Relaxed crystal structures

Cs2Mg3H8 (C2/m), relaxed in r2SCAN:
{"group": "C2/m", "cell": {"a": 13.828, "b": 6.298, "c": 5.297, "beta": 108.91}, "sites": [["Cs", "4i", 0.2795, 0, 0.8269], ["Mg", "2a", 0, 0, 0], ["Mg", "4h", 0, 0.2574, 0.5], ["H", "4i", 0.0802, 0, 0.4003], ["H", "4i", 0.4077, 0, 0.4991], ["H", "8j", 0.0743, 0.2088, 0.8704]]}

MgNi2H3 (Cmce), relaxed in r2SCANh:
{"group": "Cmce", "cell": {"a": 4.467, "b": 8.74, "c": 4.613}, "sites": [["Mg", "4a", 0, 0, 0], ["Ni", "8f", 0, 0.1836, 0.4532], ["H", "4b", 0.5, 0, 0], ["H", "8e", 0.25, 0.2839, 0.25]]}

MgNiH2 (P4/mmm), relaxed in r2SCAN:
{"group": "P4/mmm", "cell": {"a": 3.232, "c": 3.226}, "sites": [["Ni", "1a", 0, 0, 0], ["Mg", "1d", 0.5, 0.5, 0.5], ["H", "2f", 0, 0.5, 0]]}

Cs2FeH8 (I-42m), relaxed in r2SCAN:
{"group": "I-42m", "cell": {"a": 6.632, "c": 8.631}, "sites": [["Cs", "4d", 0, 0.5, 0.25], ["Fe", "2a", 0, 0, 0], ["H", "8i", 0.0892, 0.0892, 0.1421], ["H", "8i", 0.1598, 0.1598, 0.9645]]}

Cs2MnH9 (P63/mmc), relaxed in r2SCAN:
{"group": "P6_3/mmc", "cell": {"a": 6.547, "c": 8.511}, "sites": [["Cs", "2a", 0, 0, 0], ["Cs", "2d", "1/3", "2/3", 0.75], ["Mn", "2c", "1/3", "2/3", 0.25], ["H", "6h", 0.1988, 0.3976, 0.25], ["H", "12k", 0.4282, 0.8564, 0.3795]]}

CsMgFeH7 (C2), relaxed in r2SCAN:
{"group": "C2", "cell": {"a": 4.769, "b": 8.085, "c": 6.224, "beta": 91.66}, "sites": [["Fe", "2a", 0, 0, 0], ["Mg", "2a", 0, 0.3582, 0], ["Cs", "2b", 0, 0.6969, 0.5], ["H", "2a", 0, 0.8144, 0], ["H", "4c", 0.1109, 0.1455, 0.1361], ["H", "4c", 0.1879, 0.9396, 0.1877], ["H", "4c", 0.7553, -0.0004, 0.1661]]}

Cs2RuH8 (C2/c), relaxed in r2SCAN:
{"group": "C2/c", "cell": {"a": 6.9, "b": 11.465, "c": 8.6, "beta": 88.83}, "sites": [["Cs", "4a", 0, 0, 0], ["Cs", "4e", 0, 0.6622, 0.25], ["Ru", "4e", 0, 0.3311, 0.25], ["H", "8f", 0.0014, 0.4231, 0.3965], ["H", "8f", 0.2117, 0.395, 0.2606], ["H", "8f", 0.1169, 0.2387, 0.3598], ["H", "8f", 0.1399, 0.2687, 0.1205]]}

Mg2RhH5 (P4/nmm), relaxed in r2SCAN:
{"group": "P4/nmm", "origin": 2, "cell": {"a": 4.571, "c": 6.825}, "sites": [["Mg", "2a", 0.75, 0.25, 0], ["Mg", "2b", 0.75, 0.25, 0.5], ["Rh", "2c", 0.25, 0.25, 0.2553], ["H", "2c", 0.25, 0.25, 0.5027], ["H", "8j", 0.5019, 0.5019, 0.2284]]}

Mg3Rh2H12 (R3m), relaxed in r2SCAN:
{"group": "R3m", "cell": {"a": 4.636, "c": 23.148}, "sites": [["Rh", "3a", 0, 0, 0], ["Rh", "3a", 0, 0, 0.4942], ["Mg", "3a", 0, 0, 0.137], ["Mg", "3a", 0, 0, 0.3759], ["Mg", "3a", 0, 0, 0.6107], ["H", "9b", 0.8329, 0.1671, 0.0399], ["H", "9b", 0.1638, 0.8362, 0.9579], ["H", "9b", 0.8386, 0.1614, 0.5374], ["H", "9b", 0.1683, 0.8317, 0.4548]]}

Mg3Rh2H12 (R3), relaxed in r2SCAN:
{"group": "R3", "cell": {"a": 4.649, "c": 23.381}, "sites": [["Rh", "3a", 0, 0, 0], ["Rh", "3a", 0, 0, 0.4951], ["Mg", "3a", 0, 0, 0.1429], ["Mg", "3a", 0, 0, 0.3767], ["Mg", "3a", 0, 0, 0.6111], ["H", "9b", 0.7914, 0.1198, 0.0398], ["H", "9b", 0.2098, 0.8848, 0.9588], ["H", "9b", 0.7574, 0.0647, 0.5375], ["H", "9b", 0.2253, 0.9005, 0.4551]]}

Mg3Rh2H12 (Pn-3), relaxed in r2SCAN:
{"group": "Pn-3", "origin": 2, "cell": {"a": 6.556}, "sites": [["Rh", "4b", 0, 0, 0], ["Mg", "6d", 0.25, 0.75, 0.75], ["H", "24h", 0.2488, 0.0105, 0.9952]]}

Mg3Rh2H12 (P-3), relaxed in r2SCAN:
{"group": "P-3", "cell": {"a": 4.613, "c": 7.724}, "sites": [["Mg", "1a", 0, 0, 0], ["Mg", "2d", "1/3", "2/3", 0.6496], ["Rh", "2d", "1/3", "2/3", 0.2596], ["H", "6g", 0.5977, 0.615, 0.136], ["H", "6g", 0.105, 0.7565, 0.3823]]}
